Relaxed structures from a DFT study of Ir(CH2CHCH2)3 adsorbed on Si-terminated IrSi(011) (axes b < a < c)

They can include metastable forms and reference structures, such as a clean host or a free molecule. Learned potentials proposed many of the starting structures, and made any amorphous part.

A slab (C9H15Ir49Si48), relaxed in rev-vdW-DF2 with the first 48 atoms held:
121
Lattice="13.176 0 0 -5.5698 11.9409 0 0 0 27.5" pbc="T T F"
Si 6.923 2.416 6
Si -0.296 2.818 6
Si 2.237 5.401 6
Si 8.194 5.803 6
Si -2.449 8.386 6
Si 3.507 8.788 6
Si 6.04 11.371 6
Si -1.179 11.774 6
Ir 0.398 0.6 6.788
Ir 4.62 2.107 6.788
Ir 8.888 3.585 6.788
Ir -0.066 5.092 6.788
Ir 4.201 6.571 6.788
Ir 8.423 8.078 6.788
Ir -0.485 9.556 6.788
Ir 3.737 11.063 6.788
Ir 6.696 0.194 7.05
Ir 10.963 1.672 7.05
Ir 2.009 3.179 7.05
Ir 6.277 4.657 7.05
Ir -2.677 6.164 7.05
Ir 1.59 7.643 7.05
Ir 5.812 9.15 7.05
Ir -3.096 10.628 7.05
Si 2.703 0.961 7.837
Si 8.66 1.364 7.837
Si 11.193 3.947 7.837
Si 3.973 4.349 7.837
Si 6.506 6.932 7.837
Si -0.713 7.334 7.837
Si 1.82 9.917 7.837
Si 7.777 10.319 7.837
Si 12.434 0.724 8.916
Si 5.215 1.126 8.916
Si 7.747 3.709 8.916
Si 0.528 4.111 8.916
Si 3.061 6.694 8.916
Si 9.018 7.096 8.916
Si -1.625 9.68 8.916
Si 4.331 10.082 8.916
Ir 10.131 0.415 9.704
Ir 1.222 1.894 9.704
Ir 5.444 3.401 9.704
Ir 9.712 4.879 9.704
Ir 0.758 6.386 9.704
Ir 5.025 7.864 9.704
Ir -3.929 9.371 9.704
Ir 0.339 10.849 9.704
Ir 7.515 1.505 9.894
Ir -1.376 2.974 9.893
Ir 2.828 4.485 9.909
Ir 7.119 5.959 9.877
Ir -1.849 7.471 9.917
Ir 2.425 8.938 9.902
Ir 6.639 10.461 9.909
Ir -2.262 11.928 9.909
Si 3.504 2.277 10.74
Si 9.501 2.647 10.722
Si -1.183 5.252 10.749
Si 4.812 5.64 10.699
Si 7.315 8.237 10.738
Si 0.128 8.62 10.745
Si 2.639 11.229 10.713
Si -4.561 11.609 10.739
Si 0.111 2.144 11.882
Si 6.086 2.494 11.906
Si 8.615 5.115 11.876
Si 1.436 5.46 11.886
Si 3.902 8.081 11.886
Si -3.232 8.456 11.89
Si -0.786 11.083 11.883
Si 5.202 11.467 11.935
Ir 6.86 0.265 12.505
Ir 10.971 1.858 12.523
Ir 6.303 4.843 12.453
Ir 2.169 3.253 12.598
Ir -2.537 6.24 12.618
Ir 1.596 7.803 12.575
Ir 5.95 9.222 12.568
Ir -3.097 10.803 12.58
Ir 3.302 10.275 12.736
Ir 4.188 1.327 12.763
Ir 8.339 2.836 12.758
Ir -0.501 4.322 12.81
Ir 3.68 5.811 12.752
Ir 7.996 7.306 12.803
Ir -0.999 8.854 12.813
Ir 7.468 11.836 12.793
Si 1.848 1.053 13.43
Si 10.322 3.994 13.421
Si -0.28 6.603 13.409
Si 5.657 6.977 13.393
Si 8.198 9.594 13.389
Si 0.994 10.016 13.406
Si 9.08 0.643 13.644
Si 4.416 3.61 13.602
H 6.191 3.412 15.073
H 5.09 0.856 15.156
C 5.105 3.594 15.416
C 9.243 0.48 15.536
H 4.236 11.485 15.73
H 1.619 11.684 15.711
H 5.055 4.626 15.797
H 9.863 1.312 15.903
C 7.885 0.433 16.203
C 4.995 1.208 16.198
H 9.192 3.742 16.252
C 4.73 2.583 16.445
Ir 6.809 2.257 16.754
H 4.608 0.459 16.895
C 8.648 3.341 17.114
H 7.198 5.005 17.084
H 4.112 2.905 17.286
C 7.709 0.579 17.626
C 7.532 4.1 17.603
H 9.282 2.813 17.834
H 1.388 11.908 18.136
H 8.583 0.802 18.248
C 6.725 3.502 18.601
H 5.786 3.981 18.886
H 7.175 2.867 19.368

A slab (C9H15Ir49Si48), relaxed in rev-vdW-DF2 with the first 48 atoms held:
121
Lattice="13.176 0 0 -5.5698 11.9409 0 0 0 27.5" pbc="T T F"
Si 6.923 2.416 6
Si -0.296 2.818 6
Si 2.237 5.401 6
Si 8.194 5.803 6
Si -2.449 8.386 6
Si 3.507 8.788 6
Si 6.04 11.371 6
Si -1.179 11.774 6
Ir 0.398 0.6 6.788
Ir 4.62 2.107 6.788
Ir 8.888 3.585 6.788
Ir -0.066 5.092 6.788
Ir 4.201 6.571 6.788
Ir 8.423 8.078 6.788
Ir -0.485 9.556 6.788
Ir 3.737 11.063 6.788
Ir 6.696 0.194 7.05
Ir 10.963 1.672 7.05
Ir 2.009 3.179 7.05
Ir 6.277 4.657 7.05
Ir -2.677 6.164 7.05
Ir 1.59 7.643 7.05
Ir 5.812 9.15 7.05
Ir -3.096 10.628 7.05
Si 2.703 0.961 7.837
Si 8.66 1.364 7.837
Si 11.193 3.947 7.837
Si 3.973 4.349 7.837
Si 6.506 6.932 7.837
Si -0.713 7.334 7.837
Si 1.82 9.917 7.837
Si 7.777 10.319 7.837
Si 12.434 0.724 8.916
Si 5.215 1.126 8.916
Si 7.747 3.709 8.916
Si 0.528 4.111 8.916
Si 3.061 6.694 8.916
Si 9.018 7.096 8.916
Si -1.625 9.68 8.916
Si 4.331 10.082 8.916
Ir 10.131 0.415 9.704
Ir 1.222 1.894 9.704
Ir 5.444 3.401 9.704
Ir 9.712 4.879 9.704
Ir 0.758 6.386 9.704
Ir 5.025 7.864 9.704
Ir -3.929 9.371 9.704
Ir 0.339 10.849 9.704
Ir 7.522 1.51 9.911
Ir -1.374 2.978 9.913
Ir 2.828 4.48 9.903
Ir 7.12 5.956 9.888
Ir -1.85 7.477 9.914
Ir 2.432 8.948 9.908
Ir 6.64 10.461 9.899
Ir -2.261 11.932 9.912
Si 3.519 2.276 10.75
Si 9.51 2.648 10.734
Si -1.179 5.259 10.745
Si 4.827 5.632 10.7
Si 7.305 8.244 10.729
Si 0.133 8.626 10.738
Si 2.63 11.229 10.734
Si -4.556 11.606 10.751
Si 0.116 2.148 11.889
Si 6.088 2.526 11.931
Si 8.605 5.125 11.869
Si 1.438 5.465 11.868
Si 3.95 8.077 11.928
Si -3.242 8.472 11.893
Si -0.786 11.109 11.883
Si 5.266 11.455 11.878
Ir 6.287 4.853 12.499
Ir 5.967 9.236 12.549
Ir 6.85 0.29 12.573
Ir 10.979 1.856 12.593
Ir 2.183 3.259 12.571
Ir -2.53 6.26 12.595
Ir 1.614 7.813 12.565
Ir -3.089 10.802 12.605
Ir 3.677 5.818 12.697
Ir 4.21 1.357 12.784
Ir 8.361 2.887 12.785
Ir -0.488 4.336 12.812
Ir 7.975 7.289 12.763
Ir -0.995 8.858 12.803
Ir 3.321 10.291 12.79
Ir 7.491 11.842 12.81
Si 9.101 0.639 13.393
Si 1.866 1.067 13.416
Si 10.343 4.042 13.414
Si -0.271 6.622 13.401
Si 8.187 9.575 13.415
Si 0.988 10.015 13.393
Si 5.648 6.977 13.604
Si 4.437 3.684 13.741
H 6.684 2.364 15.118
H 2.368 5.338 15.071
H 4.51 1.179 15.195
C 5.506 6.969 15.504
H 6.861 5.271 15.72
H 4.498 7.294 15.806
H 6.209 7.744 15.867
C 6.48 2.703 16.14
C 2.808 5.135 16.051
C 5.919 5.656 16.122
C 4.356 1.61 16.195
H 1.847 3.17 16.22
Ir 4.57 3.793 16.206
H 7.324 3.192 16.635
H 3.494 1.197 16.727
C 2.466 3.924 16.713
H 3.019 6.021 16.655
C 5.52 2.015 16.932
C 5.587 5.295 17.446
C 3.135 3.683 17.948
H 5.591 1.952 18.019
H 4.894 5.932 18.003
H 6.306 4.757 18.071
H 3.028 2.709 18.43
H 3.333 4.515 18.623

A slab (C9H15Ir49Si48), relaxed in rev-vdW-DF2 with the first 48 atoms held:
121
Lattice="13.176 0 0 -5.5698 11.9409 0 0 0 27.5" pbc="T T F"
Si 6.923 2.416 6
Si -0.296 2.818 6
Si 2.237 5.401 6
Si 8.194 5.803 6
Si -2.449 8.386 6
Si 3.507 8.788 6
Si 6.04 11.371 6
Si -1.179 11.774 6
Ir 0.398 0.6 6.788
Ir 4.62 2.107 6.788
Ir 8.888 3.585 6.788
Ir -0.066 5.092 6.788
Ir 4.201 6.571 6.788
Ir 8.423 8.078 6.788
Ir -0.485 9.556 6.788
Ir 3.737 11.063 6.788
Ir 6.696 0.194 7.05
Ir 10.963 1.672 7.05
Ir 2.009 3.179 7.05
Ir 6.277 4.657 7.05
Ir -2.677 6.164 7.05
Ir 1.59 7.643 7.05
Ir 5.812 9.15 7.05
Ir -3.096 10.628 7.05
Si 2.703 0.961 7.837
Si 8.66 1.364 7.837
Si 11.193 3.947 7.837
Si 3.973 4.349 7.837
Si 6.506 6.932 7.837
Si -0.713 7.334 7.837
Si 1.82 9.917 7.837
Si 7.777 10.319 7.837
Si 12.434 0.724 8.916
Si 5.215 1.126 8.916
Si 7.747 3.709 8.916
Si 0.528 4.111 8.916
Si 3.061 6.694 8.916
Si 9.018 7.096 8.916
Si -1.625 9.68 8.916
Si 4.331 10.082 8.916
Ir 10.131 0.415 9.704
Ir 1.222 1.894 9.704
Ir 5.444 3.401 9.704
Ir 9.712 4.879 9.704
Ir 0.758 6.386 9.704
Ir 5.025 7.864 9.704
Ir -3.929 9.371 9.704
Ir 0.339 10.849 9.704
Ir 7.518 1.506 9.893
Ir -1.377 2.979 9.912
Ir 2.832 4.487 9.904
Ir 7.118 5.96 9.89
Ir -1.854 7.469 9.907
Ir 2.43 8.943 9.902
Ir 6.64 10.456 9.913
Ir -2.256 11.926 9.902
Si 3.522 2.269 10.724
Si 9.502 2.65 10.729
Si 4.827 5.628 10.712
Si 7.311 8.236 10.746
Si 0.133 8.627 10.723
Si 2.613 11.232 10.724
Si -4.556 11.607 10.736
Si -1.178 5.256 10.751
Si 0.096 2.145 11.88
Si 6.096 2.513 11.926
Si 8.607 5.128 11.881
Si 1.44 5.464 11.879
Si 3.909 8.079 11.882
Si -3.246 8.45 11.882
Si -0.734 11.047 11.928
Si 5.255 11.431 11.883
Ir 6.849 0.287 12.542
Ir 2.181 3.247 12.537
Ir 6.298 4.835 12.519
Ir 1.592 7.814 12.526
Ir 10.969 1.835 12.574
Ir -2.522 6.246 12.607
Ir 5.949 9.219 12.592
Ir -3.083 10.797 12.565
Ir 4.202 1.315 12.748
Ir 3.677 5.808 12.741
Ir -1.01 8.831 12.749
Ir 3.284 10.261 12.75
Ir 8.364 2.874 12.781
Ir -0.484 4.327 12.812
Ir 7.996 7.31 12.809
Ir 7.487 11.833 12.8
Si 9.08 0.61 13.365
Si 1.862 1.06 13.376
Si 10.343 4.025 13.406
Si -0.26 6.622 13.427
Si 5.647 6.977 13.409
Si 8.21 9.594 13.402
Si 0.985 9.991 13.641
Si 4.405 3.588 13.653
H 3.432 1.133 15.375
C 4.597 3.77 15.544
C 0.835 10.015 15.544
H -1.158 10.941 15.469
H 7.392 3.029 15.572
H 8.422 0.723 15.682
H 5.54 4.325 15.69
H 3.8 4.512 15.767
H 0.645 8.955 15.808
H 1.824 10.263 15.961
C -0.277 10.865 16.118
C 3.766 1.425 16.377
C 7.352 2.475 16.518
C 4.467 2.648 16.549
C 7.956 1.178 16.566
Ir 5.82 0.977 16.721
H 3.15 1.034 17.191
H 7.374 3.104 17.416
C -0.49 11.014 17.508
H 4.466 3.038 17.58
C 7.688 0.4 17.709
H 2.427 11.294 17.723
H -1.505 11.137 17.89
H 0.206 10.557 18.214
H 7.605 0.869 18.696

A slab (C9H15Ir49Si48), relaxed in rev-vdW-DF2 with the first 48 atoms held:
121
Lattice="13.176 0 0 -5.5698 11.9409 0 0 0 27.5" pbc="T T F"
Si 6.923 2.416 6
Si -0.296 2.818 6
Si 2.237 5.401 6
Si 8.194 5.803 6
Si -2.449 8.386 6
Si 3.507 8.788 6
Si 6.04 11.371 6
Si -1.179 11.774 6
Ir 0.398 0.6 6.788
Ir 4.62 2.107 6.788
Ir 8.888 3.585 6.788
Ir -0.066 5.092 6.788
Ir 4.201 6.571 6.788
Ir 8.423 8.078 6.788
Ir -0.485 9.556 6.788
Ir 3.737 11.063 6.788
Ir 6.696 0.194 7.05
Ir 10.963 1.672 7.05
Ir 2.009 3.179 7.05
Ir 6.277 4.657 7.05
Ir -2.677 6.164 7.05
Ir 1.59 7.643 7.05
Ir 5.812 9.15 7.05
Ir -3.096 10.628 7.05
Si 2.703 0.961 7.837
Si 8.66 1.364 7.837
Si 11.193 3.947 7.837
Si 3.973 4.349 7.837
Si 6.506 6.932 7.837
Si -0.713 7.334 7.837
Si 1.82 9.917 7.837
Si 7.777 10.319 7.837
Si 12.434 0.724 8.916
Si 5.215 1.126 8.916
Si 7.747 3.709 8.916
Si 0.528 4.111 8.916
Si 3.061 6.694 8.916
Si 9.018 7.096 8.916
Si -1.625 9.68 8.916
Si 4.331 10.082 8.916
Ir 10.131 0.415 9.704
Ir 1.222 1.894 9.704
Ir 5.444 3.401 9.704
Ir 9.712 4.879 9.704
Ir 0.758 6.386 9.704
Ir 5.025 7.864 9.704
Ir -3.929 9.371 9.704
Ir 0.339 10.849 9.704
Ir 7.517 1.506 9.893
Ir -1.378 2.978 9.912
Ir 2.832 4.487 9.903
Ir 7.118 5.96 9.891
Ir -1.854 7.469 9.908
Ir 2.43 8.942 9.902
Ir 6.64 10.456 9.913
Ir -2.256 11.926 9.902
Si 3.523 2.269 10.722
Si 9.501 2.65 10.729
Si 4.828 5.628 10.713
Si 7.311 8.236 10.746
Si 0.133 8.627 10.725
Si 2.613 11.232 10.723
Si -4.556 11.607 10.736
Si -1.178 5.256 10.751
Si 0.094 2.145 11.88
Si 6.094 2.515 11.927
Si 8.605 5.129 11.881
Si 1.438 5.465 11.879
Si 3.908 8.08 11.881
Si -3.246 8.451 11.883
Si -0.735 11.047 11.928
Si 5.254 11.431 11.883
Ir 6.848 0.288 12.54
Ir 2.178 3.247 12.532
Ir 6.296 4.835 12.523
Ir 1.591 7.815 12.529
Ir 10.968 1.835 12.574
Ir -2.523 6.247 12.607
Ir 5.949 9.219 12.592
Ir -3.084 10.798 12.565
Ir 4.201 1.316 12.748
Ir 3.675 5.81 12.74
Ir 3.283 10.262 12.749
Ir 8.363 2.875 12.78
Ir -0.485 4.328 12.811
Ir 7.995 7.311 12.809
Ir -1.01 8.833 12.751
Ir 7.486 11.834 12.8
Si 9.079 0.61 13.364
Si 1.86 1.062 13.375
Si 10.342 4.025 13.406
Si -0.261 6.622 13.428
Si 5.645 6.978 13.41
Si 8.21 9.595 13.402
Si 0.985 9.994 13.642
Si 4.399 3.59 13.653
H 3.429 1.119 15.362
C 4.553 3.774 15.548
C 0.847 10.03 15.546
H -1.154 10.938 15.481
H 7.344 3.085 15.575
H 8.417 0.803 15.67
H 5.477 4.354 15.714
H 3.73 4.493 15.757
H 0.669 8.97 15.82
H 1.837 10.29 15.953
C -0.268 10.874 16.124
C 3.752 1.414 16.367
C 7.314 2.525 16.517
C 4.432 2.647 16.548
C 7.944 1.241 16.558
Ir 5.812 0.997 16.715
H 3.138 1.008 17.177
H 7.323 3.15 17.419
C -0.47 11.029 17.515
H 4.42 3.032 17.58
C 7.693 0.45 17.696
H 2.454 11.35 17.701
H -1.483 11.144 17.905
H 0.238 10.583 18.216
H 7.603 0.909 18.686
